Relaxed crystal structures

Ti3Ge (Cmcm), relaxed in r2SCAN:
{"group": "Cmcm", "cell": {"a": 3.344, "b": 9.951, "c": 8.027}, "sites": [["Ti", "8f", 0, 0.1343, 0.0368], ["Ti", "4c", 0, 0.4424, 0.25], ["Ge", "4c", 0, 0.7332, 0.25]]}

HeTi12Ge4 (P-1), no spin, relaxed in r2SCAN:
{"group": "P-1", "cell": {"a": 6.795, "b": 5.237, "c": 8.095, "alpha": 91.2, "beta": 89.96, "gamma": 71.13}, "sites": [["He", "1a", 0, 0, 0], ["Ti", "2i", 0.1989, 0.2791, 0.0371], ["Ti", "2i", 0.6634, 0.2753, 0.0356], ["Ti", "2i", 0.182, 0.2733, 0.4598], ["Ti", "2i", 0.6838, 0.2649, 0.4583], ["Ti", "2i", 0.0287, 0.8782, 0.2774], ["Ti", "2i", 0.5323, 0.8817, 0.2617], ["Ge", "2i", 0.8863, 0.4574, 0.2456], ["Ge", "2i", 0.3822, 0.4729, 0.2563]]}

Pd3Ge (Pnma), relaxed in r2SCAN:
{"group": "Pnma", "cell": {"a": 5.753, "b": 7.751, "c": 5.438}, "sites": [["Pd", "8d", 0.1889, 0.0416, 0.3103], ["Pd", "4c", -0.0001, 0.25, 0.9237], ["Ge", "4c", 0.9148, 0.25, 0.481]]}

Th3Ge (I-4), no spin, relaxed in r2SCAN:
{"group": "I-4", "cell": {"a": 12.411, "c": 6.078}, "sites": [["Th", "8g", 0.0829, 0.1085, 0.2439], ["Th", "8g", 0.3642, 0.0277, 0.9867], ["Th", "8g", 0.1788, 0.2162, 0.7493], ["Ge", "8g", 0.2958, 0.0412, 0.4785]]}
